Relaxed structures from a DFT study of these cases:
- an In vacancy with added H near the interface of amorphous HfO2 on amorphous In2O3
- an In vacancy near the interface of amorphous HfO2 on amorphous In2O3

They can include metastable forms and reference structures, such as a clean host or a free molecule. Learned potentials proposed many of the starting structures, and made any amorphous part.

A periodic cell (HHf40In51O158, charge +3, net moment 1 μB), relaxed in r2SCAN:
250
Lattice="11 0 0 0 11 0 0 0 26.2338" pbc="T T T"
O 9.511 7.147 0.223
Hf 7.703 8.195 0.231
Hf 5.667 5.383 0.34
O 5.821 9.456 0.27
O 10.995 4.577 0.443
In 1.841 5.672 0.47
O 3.986 6.387 0.516
O 1.034 0.863 0.575
In 9.786 0.238 0.66
O 7.691 0.941 0.784
O 2.724 3.691 1.014
O 2.755 9.701 1.088
In 4.24 8.282 1.321
In 5.712 0.335 1.434
In 0.758 2.919 1.451
O 3.775 1.291 1.633
O 8.657 9.362 1.694
O 6.701 7.241 1.804
In 10.727 8.275 1.843
O 9.877 1.987 1.937
O 1.528 7.193 1.976
In 7.891 2.838 2.099
O 5.619 4.558 2.141
In 2.11 0.151 2.441
O 6.075 1.988 2.748
In 4.175 3.065 2.769
O 1.065 4.707 2.972
O 8.328 4.702 2.96
O 0.227 10.108 2.993
O 5.609 10.131 3.229
O 1.373 1.929 3.315
O 4.277 7.496 3.285
In 7.359 8.98 3.289
In 6.611 5.833 3.46
In 2.424 6.37 3.646
In 10.188 5.217 3.68
O 10.014 7.356 3.67
In 10.262 1.425 3.928
O 8.212 1.983 4.242
O 3.55 4.525 4.265
O 2.688 10.504 4.482
In 6.321 0.877 4.619
In 1.619 3.533 4.728
O 7.127 7.45 4.692
O 4.276 2.003 4.766
O 10.447 3.353 4.819
In 4.197 8.944 4.829
In 0.845 9.504 4.921
O 7.868 10.289 4.876
O 2.204 7.907 5.133
O 6.553 4.904 5.45
O 10.753 0.383 5.618
O 1.25 5.459 5.632
In 9.123 7.479 5.568
In 8.33 3.461 5.75
O 9.296 5.458 5.792
In 4.986 3.594 5.892
O 5.046 10.626 6.021
In 3.113 0.763 6.131
O 4.497 7.564 6.433
O 10.531 8.82 6.426
O 6.581 2.15 6.467
O 1.884 2.478 6.533
In 9.045 10.367 6.487
In 6.327 6.69 6.749
In 2.765 6.367 6.763
In 10.83 4.997 7.173
O 7.923 8.079 7.229
O 4.315 4.772 7.44
In 0.245 1.495 7.503
O 9.727 3.164 7.473
O 1.619 10.739 7.603
In 5.72 0.415 7.828
O 3.982 1.585 8.027
O 9.518 0.423 8.127
O 1.697 4.907 8.217
O 7.678 5.199 8.396
O 10.572 6.772 8.391
O 2.169 7.586 8.385
In 0.538 8.963 8.438
In 2.985 3.35 8.533
O 5.773 7.027 8.848
In 8.59 7.173 8.993
O 4.394 10.092 8.951
In 4.048 8.108 9.127
In 8.736 3.542 9.319
O 6.877 0.975 9.4
O 1.38 2.045 9.373
In 2.718 0.28 9.497
In 5.88 5.089 9.501
O 9.721 9.11 9.626
In 1.046 5.974 9.854
In 8.736 0.089 10.019
O 10.429 4.515 10
O 6.847 9.287 10.111
O 4.35 3.842 10.158
O 1.579 9.693 10.274
O 9.425 1.966 10.707
O 7.106 3.591 10.734
In 5.566 2.003 10.788
O 3.304 7.083 10.899
O 5.923 9.42 10.885
O 8.267 7.119 11.014
In 0.351 2.93 11.065
O 3.696 1.188 11.184
O 1.724 4.625 11.502
O 0.484 7.087 11.522
O 5.859 5.695 11.728
In 9.825 8.391 11.677
H 6.26 4.81 11.838
In 3.692 5.257 11.943
In 2.046 8.507 11.887
O 8.846 10.286 12
O 6.758 1.213 12.291
In 8.228 2.776 12.43
O 0.939 1.684 12.761
O 10.108 3.776 12.83
In 7.315 6.905 12.838
In 3.015 2.103 12.931
In 0.053 5.577 12.986
O 4.442 3.584 13.089
O 0.333 9.214 13.179
O 6.103 8.628 13.291
In 7.119 10.453 13.298
O 9.382 7.122 13.458
O 3.251 8.991 13.48
In 10.262 10.948 13.507
O 9.202 1.657 13.993
O 3.808 6.09 14.011
O 7.139 3.534 14.178
O 1.427 4.102 14.218
O 3.632 0.936 14.522
Hf 0.097 2.69 14.58
O 6.368 6.209 14.569
O 8.894 9.598 14.647
Hf 4.52 8.016 14.69
In 2.199 10.393 14.69
Hf 5.325 4.292 14.823
O 0.677 6.53 14.753
O 6.869 0.434 15.144
O 0.502 0.599 15.145
Hf 10.366 8.075 15.171
Hf 2.336 5.537 15.478
Hf 7.916 2.256 15.634
O 6.394 8.595 15.603
O 9.63 3.649 15.656
O 1.145 8.931 15.722
O 3.524 3.887 15.865
O 3.868 9.726 16.027
Hf 4.867 0.655 16.196
O 5.848 2.635 16.239
O 9.08 6.491 16.187
O 3.374 7.208 16.256
Hf 7.105 6.807 16.46
Hf 8.053 10.116 16.523
O 9.154 0.844 16.597
O 0.883 2.55 16.567
O 5.68 5.322 16.707
O 9.818 9.042 16.957
Hf 9.347 4.748 17.3
Hf 2.322 8.615 17.341
Hf 0.101 0.9 17.419
O 1.748 5.114 17.358
O 8.008 3.235 17.504
O 6.24 10.874 17.484
O 3.545 1.16 17.568
Hf 2.546 3.183 17.649
O 7.302 8.445 17.606
O 1.314 10.38 17.995
Hf 6.222 3.993 18.052
O 0.772 7.509 18.082
O 7.616 5.657 18.244
O 4.379 3.42 18.548
O 10.6 4.518 18.764
O 8.492 10.287 18.804
O 1.466 1.746 18.932
O 10.039 1.627 19.035
Hf 10.168 8.682 18.971
Hf 6.506 9.771 19.143
O 3.197 9.111 19.151
Hf 1.225 5.876 19.342
Hf 2.88 0.212 19.416
O 5.795 7.955 19.491
O 2.108 3.95 19.622
O 3.16 6.306 19.581
O 8.974 7.371 19.812
O 4.923 10.836 19.911
Hf 0.197 3.001 20.148
O 6.086 4.536 20.079
Hf 7.103 6.483 20.239
Hf 8.914 0.633 20.435
O 10.502 10.064 20.368
Hf 4.059 3.732 20.527
Hf 4.001 7.722 20.538
O 7.177 1.867 20.584
O 0.419 7.573 20.551
O 3.612 1.772 20.804
O 7.163 10.316 21.054
O 0.265 5 21.153
O 8.42 5.2 21.243
O 1.932 10.8 21.222
O 9.551 2.541 21.346
O 5.44 6.676 21.528
Hf 5.6 0.855 21.56
Hf 7.44 3.55 21.835
Hf 9.858 6.604 21.844
Hf 0.838 9.182 21.792
O 1.06 2.546 21.992
O 3.156 4.767 21.983
O 7.775 7.623 21.994
O 2.73 8.129 22.035
O 5.347 2.922 22.141
O 9.251 0.206 22.401
O 9.976 8.589 22.641
O 4.231 10.982 22.736
Hf 2.452 1.139 22.836
Hf 8.009 9.62 22.899
Hf 1.273 4.507 23.009
O 0.629 6.542 23.146
O 6.451 4.837 23.209
Hf 10.187 1.849 23.314
Hf 6.453 6.852 23.404
O 6.743 0.378 23.531
O 8.164 2.808 23.517
Hf 4.414 4.448 23.607
O 6.129 8.885 23.62
O 0.776 0.649 23.803
O 2.981 2.871 23.83
O 1.139 9.097 23.836
O 9.195 6.321 23.879
O 4.522 6.485 23.939
O 10.708 3.736 24.004
Hf 2.604 7.366 23.998
O 2.464 5.273 24.504
Hf 5.005 10.35 24.538
Hf 10.449 7.921 24.676
O 8.556 9.064 24.804
O 3.113 0.476 24.865
O 3.507 8.944 24.928
O 9.327 1.195 25.067
Hf 7.399 1.837 25.131
In 9.39 4.84 25.4
O 4.984 3.877 25.485
O 6.846 6.616 25.46
O 5.469 1.134 25.627
O 1.252 7.38 25.573
Hf 1.747 10.152 25.567
In 3.539 2.26 25.902
O 7.757 3.697 26.215
O 10.845 9.516 26.225

A periodic cell (HHf40In51O158, charge +3, net moment 1 μB), relaxed in r2SCAN:
250
Lattice="11 0 0 0 11 0 0 0 26.2338" pbc="T T T"
O 9.509 7.127 0.213
Hf 7.689 8.171 0.227
O 5.817 9.436 0.268
O 0.012 4.57 0.427
Hf 5.693 5.404 0.367
In 1.848 5.667 0.462
O 3.989 6.375 0.507
O 1.032 0.854 0.571
In 9.792 0.241 0.651
O 7.702 0.925 0.776
O 2.733 3.682 1.001
O 2.745 9.701 1.078
In 4.216 8.275 1.309
In 5.726 0.321 1.431
In 0.767 2.919 1.446
O 3.786 1.274 1.62
O 6.686 7.134 1.728
O 8.644 9.322 1.692
In 10.728 8.264 1.843
O 9.886 1.985 1.924
O 1.542 7.196 1.962
In 7.906 2.834 2.112
O 5.641 4.528 2.146
In 2.122 0.141 2.447
O 6.093 1.97 2.741
In 4.184 3.046 2.752
O 1.071 4.706 2.957
O 8.356 4.689 2.988
O 0.225 10.104 2.984
O 5.626 10.12 3.223
O 1.393 1.927 3.298
O 4.294 7.495 3.267
In 7.372 8.977 3.296
In 6.624 5.809 3.466
In 2.451 6.353 3.618
In 10.216 5.232 3.715
O 10.041 7.372 3.692
In 10.291 1.415 3.911
O 8.237 1.951 4.236
O 3.558 4.51 4.22
O 2.695 10.473 4.478
In 6.33 0.859 4.611
O 7.121 7.44 4.646
O 4.285 1.976 4.736
In 1.634 3.529 4.719
O 10.46 3.34 4.805
In 4.229 8.919 4.841
In 0.849 9.458 4.902
O 7.867 10.271 4.892
O 2.227 7.88 5.108
O 6.588 4.865 5.452
O 10.807 0.386 5.602
O 1.242 5.444 5.62
In 9.072 7.478 5.572
In 8.365 3.451 5.727
O 9.32 5.458 5.808
In 5.001 3.562 5.854
O 5.048 10.622 6.022
In 3.122 0.748 6.119
O 6.601 2.121 6.445
O 4.534 7.555 6.442
O 10.511 8.821 6.417
O 1.916 2.475 6.51
In 9.094 10.421 6.451
In 2.779 6.357 6.725
In 6.288 6.54 6.871
In 10.861 5.015 7.195
O 7.872 7.999 7.226
O 4.261 4.793 7.292
In 0.295 1.522 7.503
O 9.757 3.169 7.465
O 1.641 10.751 7.611
In 5.744 0.438 7.814
O 4.006 1.599 8.019
O 9.58 0.425 8.118
O 1.729 4.915 8.235
O 2.168 7.626 8.304
O 7.692 5.233 8.449
O 10.634 6.792 8.402
In 0.546 8.985 8.429
In 3.086 3.408 8.532
O 5.716 6.997 8.892
O 4.403 10.093 8.933
In 8.659 7.178 8.959
In 4.023 8.102 9.078
In 8.778 3.549 9.304
O 6.906 1.007 9.389
O 1.437 2.079 9.368
In 2.74 0.301 9.491
O 9.727 9.112 9.626
In 6.114 5.261 9.917
In 1.129 6.009 9.869
In 8.766 0.113 9.994
O 10.469 4.536 9.999
O 6.911 9.299 10.034
O 4.454 3.896 10.142
O 1.594 9.714 10.285
O 9.468 1.965 10.711
O 7.211 3.604 10.749
O 5.947 9.604 10.714
In 5.597 2.08 10.766
O 3.158 7.048 10.825
In 0.381 2.938 11.043
O 8.226 7.078 10.972
O 3.745 1.185 11.17
O 1.743 4.625 11.548
O 0.437 7.09 11.526
In 9.768 8.364 11.67
O 5.718 5.917 11.842
In 3.736 5.252 11.94
In 2.016 8.499 11.892
O 8.88 10.299 11.979
O 6.762 1.267 12.294
In 8.234 2.829 12.443
H 5.546 8.751 12.387
O 0.93 1.663 12.754
O 10.118 3.771 12.848
In 7.32 6.721 12.822
In 3.022 2.049 12.914
In 0.091 5.556 12.962
O 4.41 3.542 13.118
O 6.093 8.695 13.183
O 0.331 9.199 13.203
In 7.218 10.545 13.306
O 9.33 7.114 13.448
In 10.319 10.982 13.445
O 3.286 8.889 13.498
O 9.174 1.64 13.988
O 3.787 6.026 14.093
O 7.144 3.603 14.219
O 1.403 4.085 14.245
O 3.627 0.875 14.51
Hf 0.082 2.675 14.589
O 6.286 6.3 14.601
O 8.868 9.623 14.628
O 0.653 6.531 14.738
In 2.199 10.336 14.685
Hf 5.274 4.306 14.806
Hf 4.497 7.932 14.812
O 0.506 0.584 15.139
Hf 10.344 8.078 15.147
O 6.851 0.436 15.157
Hf 2.286 5.505 15.496
Hf 7.89 2.276 15.632
O 9.623 3.634 15.67
O 6.346 8.566 15.72
O 1.122 8.915 15.736
O 3.501 3.871 15.893
O 3.833 9.697 16.064
Hf 4.846 0.647 16.203
O 5.822 2.62 16.236
O 9.066 6.472 16.172
O 3.328 7.183 16.305
Hf 7.1 6.782 16.462
Hf 8.053 10.145 16.523
O 9.147 0.857 16.596
O 0.873 2.539 16.575
O 5.663 5.313 16.709
O 9.788 9.027 16.938
Hf 9.336 4.74 17.308
Hf 0.086 0.899 17.426
O 1.706 5.094 17.375
Hf 2.286 8.621 17.37
O 7.988 3.233 17.506
O 6.226 10.874 17.49
O 3.517 1.14 17.571
O 7.306 8.46 17.598
Hf 2.532 3.173 17.664
O 1.254 10.359 18.03
Hf 6.199 3.982 18.052
O 0.745 7.497 18.087
O 7.601 5.652 18.243
O 4.368 3.391 18.562
O 10.576 4.512 18.781
O 8.48 10.289 18.791
O 1.454 1.742 18.944
O 10.027 1.628 19.038
Hf 10.162 8.693 18.965
O 3.181 9.13 19.162
Hf 6.485 9.791 19.162
Hf 2.867 0.219 19.44
Hf 1.206 5.871 19.351
O 5.782 7.966 19.462
O 2.102 3.95 19.634
O 3.135 6.329 19.561
O 8.931 7.403 19.77
O 4.914 10.845 19.929
O 6.071 4.535 20.077
Hf 0.187 2.999 20.158
Hf 7.091 6.487 20.236
Hf 8.908 0.633 20.441
O 10.48 10.066 20.378
Hf 4.054 3.72 20.541
O 0.386 7.572 20.549
Hf 3.987 7.73 20.529
O 7.169 1.866 20.582
O 3.593 1.767 20.824
O 7.165 10.318 21.055
O 0.258 4.998 21.159
O 8.419 5.202 21.219
O 1.91 10.804 21.232
O 9.542 2.541 21.348
O 5.43 6.696 21.506
Hf 5.604 0.856 21.589
Hf 7.437 3.553 21.828
Hf 0.823 9.181 21.795
Hf 9.849 6.599 21.854
O 1.052 2.546 21.998
O 3.157 4.772 21.981
O 7.774 7.618 21.988
O 2.714 8.134 22.022
O 5.345 2.913 22.147
O 9.245 0.21 22.408
O 9.967 8.588 22.644
O 4.218 10.973 22.738
Hf 2.447 1.14 22.845
Hf 8.009 9.62 22.904
Hf 1.273 4.507 23.011
O 0.637 6.548 23.136
O 6.438 4.851 23.17
Hf 10.183 1.856 23.318
Hf 6.432 6.863 23.391
O 6.732 0.384 23.517
O 8.153 2.817 23.514
Hf 4.412 4.454 23.619
O 6.122 8.895 23.605
O 0.771 0.657 23.817
O 2.982 2.876 23.828
O 1.13 9.104 23.835
O 9.213 6.313 23.87
O 4.507 6.498 23.914
O 10.703 3.743 24
Hf 2.593 7.371 23.991
O 2.465 5.275 24.502
Hf 4.998 10.347 24.54
Hf 10.446 7.921 24.678
O 8.546 9.053 24.802
O 3.114 0.482 24.866
O 3.499 8.947 24.923
O 9.323 1.202 25.062
Hf 7.398 1.853 25.14
In 9.395 4.851 25.412
O 6.853 6.601 25.415
O 5.01 3.888 25.482
O 5.477 1.128 25.625
O 1.247 7.376 25.567
Hf 1.737 10.164 25.566
In 3.561 2.264 25.898
O 7.773 3.695 26.224
O 10.834 9.509 26.225

A periodic cell (HHf40In51O158, charge +3, net moment 1 μB), relaxed in r2SCAN:
250
Lattice="11 0 0 0 11 0 0 0 26.2338" pbc="T T T"
O 9.528 7.125 0.177
Hf 7.702 8.158 0.201
Hf 5.75 5.385 0.349
O 5.828 9.408 0.305
O 10.998 4.568 0.421
In 1.847 5.643 0.42
O 4.021 6.304 0.515
O 1.026 0.897 0.576
In 9.794 0.242 0.653
O 7.718 0.96 0.738
O 2.741 3.668 0.989
O 2.691 9.774 1.039
In 4.072 8.279 1.126
In 0.771 2.944 1.444
In 5.826 0.286 1.49
O 3.909 1.272 1.671
O 6.864 6.977 1.734
O 8.624 9.33 1.657
In 10.723 8.265 1.829
In 7.92 2.87 1.933
O 1.564 7.213 1.901
O 9.871 1.976 1.965
O 5.769 4.384 2.09
In 2.17 0.158 2.46
In 4.283 2.999 2.82
O 6.316 1.91 2.908
O 1.075 4.746 2.969
O 0.229 10.145 2.978
O 4.288 7.594 3.1
O 1.479 1.972 3.265
O 8.433 4.401 3.273
In 7.394 8.742 3.255
O 5.79 10.105 3.298
In 6.713 5.607 3.481
In 2.553 6.349 3.516
O 9.934 7.42 3.662
In 10.452 1.382 3.88
In 10.281 5.332 3.856
O 3.611 4.511 4.178
O 2.729 10.429 4.452
In 6.344 0.712 4.69
O 4.293 1.914 4.744
In 1.69 3.558 4.717
O 7.026 7.226 4.656
O 8.495 1.365 4.81
O 10.492 3.322 4.786
In 4.27 8.87 4.782
In 0.86 9.389 4.87
O 2.239 7.829 5.021
O 8.054 9.635 5.047
O 6.639 4.595 5.448
O 0.124 0.428 5.583
In 8.467 3.398 5.617
O 1.236 5.421 5.645
In 8.929 7.671 5.658
O 9.337 5.583 5.849
In 5.033 3.363 6.008
In 3.092 0.694 6.125
O 5.029 10.534 6.053
O 4.59 7.362 6.208
In 9.2 10.791 6.216
O 10.491 8.924 6.43
O 6.58 1.942 6.501
O 1.991 2.521 6.521
In 2.811 6.365 6.694
In 6.25 6.297 6.778
In 10.869 5.034 7.223
O 4.379 4.793 7.306
O 9.744 3.18 7.429
O 7.667 7.777 7.393
In 0.369 1.581 7.537
O 1.71 10.806 7.686
In 5.746 0.387 7.853
O 4.055 1.655 8.004
O 9.679 0.42 8.09
O 2.164 7.732 8.131
O 1.79 4.981 8.247
O 10.688 6.819 8.42
In 0.507 9.026 8.361
O 7.553 5.191 8.47
In 3.108 3.448 8.563
H 6.123 7.759 8.801
O 5.423 7.097 8.931
In 8.738 7.057 8.984
O 4.455 10.15 9.022
In 8.709 3.463 9.26
In 3.69 8.303 9.34
O 6.945 1.016 9.4
O 1.454 2.127 9.39
In 2.772 0.369 9.522
O 9.76 9.117 9.663
O 10.416 4.513 9.872
In 1.09 5.971 9.918
In 8.794 0.088 9.958
In 6.109 5.293 9.987
O 4.455 3.937 10.164
O 6.845 9.296 10.154
O 1.846 9.569 10.232
O 9.454 1.95 10.696
In 5.601 2.085 10.768
O 7.199 3.606 10.762
O 2.978 6.989 10.854
O 8.13 7.055 10.948
O 5.937 9.505 10.933
In 0.33 2.958 11.049
O 3.732 1.257 11.184
O 1.696 4.587 11.54
O 0.319 7.057 11.543
In 9.663 8.363 11.696
O 5.637 5.987 11.837
In 3.679 5.251 11.968
In 1.882 8.46 11.99
O 8.793 10.309 11.983
O 6.71 1.291 12.332
In 8.197 2.829 12.457
O 0.921 1.684 12.759
O 10.085 3.775 12.805
In 2.996 2.114 12.928
In 7.188 6.874 12.85
In 10.972 5.581 13.027
O 4.401 3.588 13.141
O 0.221 9.196 13.179
O 6.071 8.692 13.344
In 7.074 10.513 13.289
O 9.248 7.122 13.461
O 3.188 8.979 13.488
In 10.216 10.974 13.484
O 9.168 1.682 13.998
O 3.714 6.109 14.031
O 7.13 3.61 14.23
O 1.368 4.127 14.242
O 3.613 0.949 14.526
Hf 0.071 2.688 14.582
O 6.233 6.29 14.634
O 8.855 9.635 14.642
Hf 4.488 8.009 14.697
In 2.184 10.417 14.709
Hf 5.286 4.331 14.831
O 0.61 6.56 14.756
O 0.463 0.597 15.133
O 6.838 0.47 15.153
Hf 10.309 8.112 15.165
Hf 2.282 5.555 15.48
Hf 7.884 2.287 15.642
O 6.357 8.644 15.62
O 9.622 3.673 15.656
O 1.11 8.944 15.706
O 3.487 3.917 15.882
O 3.831 9.741 16.037
Hf 4.848 0.672 16.197
O 9.027 6.523 16.183
O 5.817 2.652 16.255
O 3.343 7.217 16.277
Hf 7.058 6.845 16.491
Hf 8.019 10.141 16.516
O 9.126 0.868 16.597
O 0.872 2.542 16.56
O 5.646 5.338 16.747
O 9.799 9.081 16.945
Hf 9.324 4.778 17.291
Hf 2.288 8.631 17.327
Hf 0.067 0.909 17.415
O 1.7 5.119 17.364
O 7.995 3.262 17.503
O 6.216 10.893 17.493
O 3.52 1.17 17.571
Hf 2.525 3.197 17.646
O 7.316 8.473 17.628
O 1.275 10.39 17.996
Hf 6.2 3.998 18.056
O 0.736 7.52 18.063
O 7.597 5.674 18.255
O 4.359 3.417 18.554
O 10.57 4.529 18.763
O 8.482 10.319 18.808
O 1.443 1.757 18.935
O 10.016 1.648 19.031
Hf 10.15 8.705 18.954
O 3.162 9.131 19.14
Hf 6.501 9.785 19.141
Hf 1.203 5.889 19.323
Hf 2.857 0.226 19.406
O 5.772 7.97 19.463
O 2.092 3.963 19.622
O 3.135 6.323 19.56
O 8.969 7.388 19.808
O 4.902 10.84 19.91
Hf 0.181 3.016 20.135
O 6.069 4.544 20.084
Hf 7.091 6.5 20.218
Hf 8.906 0.649 20.432
O 10.495 10.082 20.358
Hf 4.048 3.741 20.526
O 0.413 7.592 20.529
Hf 3.98 7.743 20.505
O 7.167 1.879 20.575
O 3.602 1.778 20.812
O 0.25 5.014 21.141
O 7.15 10.334 21.059
O 8.41 5.218 21.219
O 1.92 10.824 21.227
O 9.545 2.555 21.342
Hf 5.586 0.866 21.542
O 5.421 6.701 21.495
Hf 7.426 3.572 21.814
Hf 9.854 6.62 21.813
Hf 0.833 9.197 21.77
O 1.053 2.555 21.99
O 3.153 4.785 21.974
O 7.762 7.647 21.977
O 2.732 8.165 22.017
O 5.342 2.926 22.139
O 9.257 0.22 22.402
O 9.976 8.605 22.622
O 4.241 10.99 22.746
Hf 2.466 1.164 22.832
Hf 8.019 9.623 22.888
Hf 1.275 4.527 22.98
O 0.656 6.571 23.103
O 6.437 4.864 23.167
Hf 10.197 1.872 23.299
Hf 6.41 6.881 23.358
O 6.755 0.398 23.543
O 8.167 2.84 23.501
Hf 4.412 4.46 23.61
O 6.127 8.914 23.617
O 0.794 0.681 23.833
O 3.002 2.882 23.822
O 9.23 6.333 23.839
O 1.141 9.127 23.821
O 4.492 6.513 23.902
O 10.715 3.756 23.984
Hf 2.589 7.383 23.968
O 2.462 5.281 24.485
Hf 5.005 10.362 24.549
Hf 10.456 7.93 24.652
O 8.557 9.056 24.79
O 3.138 0.504 24.864
O 3.503 8.94 24.974
O 9.335 1.211 25.051
Hf 7.399 1.817 25.063
In 9.419 4.875 25.361
O 6.836 6.615 25.384
O 5.045 3.876 25.46
O 1.243 7.359 25.538
Hf 1.698 10.24 25.526
O 5.498 1.104 25.659
In 3.606 2.268 25.916
O 7.782 3.75 26.186
O 10.835 9.522 26.214

A periodic cell (HHf40In51O158, charge +3, net moment 1 μB), relaxed in r2SCAN:
250
Lattice="11 0 0 0 11 0 0 0 26.2338" pbc="T T T"
O 9.523 7.135 0.212
Hf 7.712 8.181 0.214
Hf 5.685 5.395 0.344
O 5.836 9.445 0.262
O 0.011 4.571 0.43
In 1.853 5.668 0.457
O 3.995 6.382 0.528
In 9.803 0.236 0.642
O 1.05 0.848 0.57
O 7.711 0.929 0.771
O 2.741 3.681 0.998
O 2.774 9.686 1.083
In 4.268 8.278 1.331
In 5.734 0.328 1.42
In 0.777 2.911 1.431
O 3.796 1.277 1.621
O 8.664 9.338 1.683
O 6.695 7.192 1.758
In 10.738 8.268 1.831
O 9.896 1.984 1.919
O 1.539 7.187 1.969
In 7.915 2.836 2.091
O 5.653 4.538 2.133
In 2.135 0.134 2.438
O 6.104 1.976 2.737
In 4.199 3.051 2.745
O 1.082 4.693 2.948
O 8.345 4.678 3.015
O 0.243 10.096 2.991
O 5.624 10.119 3.208
O 1.397 1.918 3.295
O 4.314 7.483 3.296
In 7.364 8.965 3.268
In 6.611 5.819 3.464
In 2.459 6.351 3.615
In 10.222 5.222 3.687
O 10.034 7.355 3.663
In 10.3 1.415 3.905
O 8.247 1.947 4.233
O 3.577 4.514 4.22
O 2.709 10.475 4.479
In 6.346 0.858 4.599
O 4.3 1.988 4.738
In 1.652 3.521 4.7
O 7.104 7.445 4.655
O 10.47 3.347 4.806
In 4.242 8.92 4.855
In 0.867 9.468 4.91
O 7.88 10.259 4.87
O 2.25 7.883 5.117
O 6.593 4.876 5.466
In 9.075 7.486 5.528
O 10.802 0.39 5.603
O 1.267 5.444 5.594
In 8.371 3.46 5.704
O 9.328 5.468 5.81
In 5.014 3.562 5.872
O 5.067 10.624 5.996
In 3.133 0.758 6.111
O 10.517 8.817 6.409
In 9.09 10.417 6.443
O 6.618 2.119 6.451
O 1.917 2.478 6.499
O 4.54 7.592 6.523
In 2.785 6.355 6.719
In 6.302 6.558 6.876
In 10.89 4.987 7.152
O 7.888 8.021 7.196
O 4.301 4.821 7.315
In 0.298 1.515 7.497
O 9.765 3.161 7.46
O 1.648 10.755 7.593
In 5.744 0.42 7.802
O 4.023 1.615 7.996
O 9.606 0.375 8.135
O 1.743 4.901 8.211
O 2.178 7.629 8.292
O 10.697 6.774 8.362
In 0.561 8.996 8.415
In 3.098 3.404 8.541
O 7.732 5.258 8.472
In 8.751 7.155 8.858
O 4.378 10.095 8.858
O 5.815 7.056 8.956
In 4.059 8.098 9.006
In 8.813 3.549 9.307
O 6.878 0.902 9.417
O 1.438 2.083 9.354
In 2.742 0.302 9.481
O 9.697 9.054 9.625
In 6.105 5.225 9.895
In 1.185 6.008 9.855
In 8.751 0.108 10.005
O 10.47 4.568 10.024
O 4.464 3.89 10.141
O 1.557 9.731 10.267
H 7.137 7.756 10.581
O 9.479 1.96 10.695
O 7.219 3.571 10.715
In 5.606 2.059 10.779
O 3.148 7.036 10.777
O 7.952 7.306 10.87
O 6.245 9.553 10.869
In 0.391 2.935 11.047
O 3.726 1.225 11.154
O 5.074 9.625 11.183
O 1.769 4.625 11.527
O 0.412 7.091 11.481
In 9.787 8.411 11.683
O 5.78 5.898 11.831
In 2.015 8.5 11.86
In 3.762 5.291 11.961
O 8.843 10.299 11.974
O 6.764 1.252 12.309
In 8.231 2.82 12.451
O 0.955 1.674 12.75
O 10.125 3.767 12.83
In 3.032 2.1 12.923
In 0.118 5.541 12.927
In 7.221 6.814 12.958
O 4.434 3.583 13.135
O 0.28 9.179 13.172
O 9.277 7.091 13.32
In 7.132 10.474 13.303
O 6.116 8.645 13.384
O 3.219 8.97 13.462
In 10.273 10.96 13.486
O 9.199 1.655 13.987
O 3.703 6.131 14.003
O 7.163 3.579 14.229
O 1.43 4.09 14.221
O 3.643 0.921 14.514
Hf 0.103 2.68 14.576
O 8.887 9.598 14.621
O 6.207 6.248 14.683
O 0.603 6.504 14.727
Hf 4.502 8 14.701
In 2.203 10.382 14.69
Hf 5.312 4.272 14.857
O 0.505 0.584 15.129
Hf 10.342 8.079 15.141
O 6.871 0.433 15.152
Hf 2.3 5.539 15.472
Hf 7.919 2.248 15.64
O 9.649 3.632 15.663
O 6.391 8.611 15.651
O 1.127 8.903 15.699
O 3.51 3.903 15.882
O 3.848 9.711 16.023
O 9.008 6.478 16.139
Hf 4.867 0.642 16.197
O 5.841 2.613 16.248
O 3.363 7.192 16.28
Hf 7.059 6.805 16.534
Hf 8.045 10.097 16.52
O 9.159 0.825 16.589
O 0.901 2.531 16.557
O 5.667 5.281 16.783
O 9.809 9.01 16.93
Hf 9.342 4.751 17.285
Hf 2.303 8.605 17.337
Hf 0.098 0.899 17.417
O 1.718 5.105 17.358
O 8.021 3.227 17.5
O 6.237 10.861 17.488
O 3.538 1.144 17.563
Hf 2.545 3.185 17.652
O 7.333 8.441 17.65
O 1.294 10.37 17.982
Hf 6.233 3.953 18.09
O 0.754 7.501 18.074
O 7.629 5.638 18.275
O 4.38 3.383 18.562
O 10.586 4.515 18.761
O 8.504 10.293 18.795
O 1.465 1.741 18.933
O 10.038 1.629 19.03
Hf 10.157 8.68 18.962
O 3.182 9.109 19.141
Hf 6.514 9.762 19.147
Hf 1.215 5.872 19.336
Hf 2.88 0.206 19.412
O 5.786 7.945 19.477
O 2.107 3.949 19.622
O 3.148 6.307 19.569
O 8.976 7.37 19.821
O 4.92 10.819 19.914
Hf 0.194 3 20.143
O 6.077 4.529 20.1
Hf 7.101 6.481 20.246
Hf 8.918 0.63 20.429
O 10.503 10.06 20.36
Hf 4.055 3.717 20.534
O 0.419 7.571 20.542
Hf 3.994 7.721 20.523
O 7.175 1.865 20.569
O 3.61 1.758 20.809
O 7.172 10.312 21.049
O 0.264 4.997 21.149
O 8.42 5.195 21.241
O 1.931 10.797 21.218
O 9.551 2.538 21.34
O 5.434 6.686 21.524
Hf 5.605 0.845 21.559
Hf 7.439 3.545 21.83
Hf 9.861 6.599 21.836
Hf 0.84 9.179 21.784
O 1.064 2.544 21.986
O 3.161 4.768 21.983
O 7.776 7.62 21.991
O 2.732 8.129 22.026
O 5.349 2.906 22.146
O 9.258 0.203 22.395
O 9.981 8.585 22.633
O 4.235 10.972 22.732
Hf 2.457 1.133 22.831
Hf 8.019 9.617 22.895
Hf 1.279 4.505 23.003
O 0.643 6.542 23.138
O 6.449 4.837 23.191
Hf 10.196 1.847 23.304
Hf 6.446 6.853 23.394
O 6.75 0.376 23.521
O 8.169 2.812 23.513
Hf 4.419 4.443 23.611
O 6.14 8.885 23.619
O 0.782 0.648 23.797
O 2.989 2.866 23.825
O 1.143 9.097 23.829
O 9.214 6.316 23.87
O 4.523 6.482 23.939
O 10.716 3.733 23.997
Hf 2.609 7.363 23.986
O 2.468 5.268 24.503
Hf 5.012 10.345 24.532
Hf 10.46 7.916 24.666
O 8.57 9.06 24.798
O 3.121 0.47 24.862
O 3.515 8.941 24.915
O 9.337 1.193 25.054
Hf 7.41 1.836 25.124
In 9.402 4.838 25.391
O 6.864 6.603 25.434
O 5.003 3.88 25.484
O 5.482 1.13 25.619
O 1.265 7.383 25.568
Hf 1.761 10.139 25.564
In 3.558 2.254 25.891
O 7.78 3.69 26.217
O 10.854 9.509 26.222
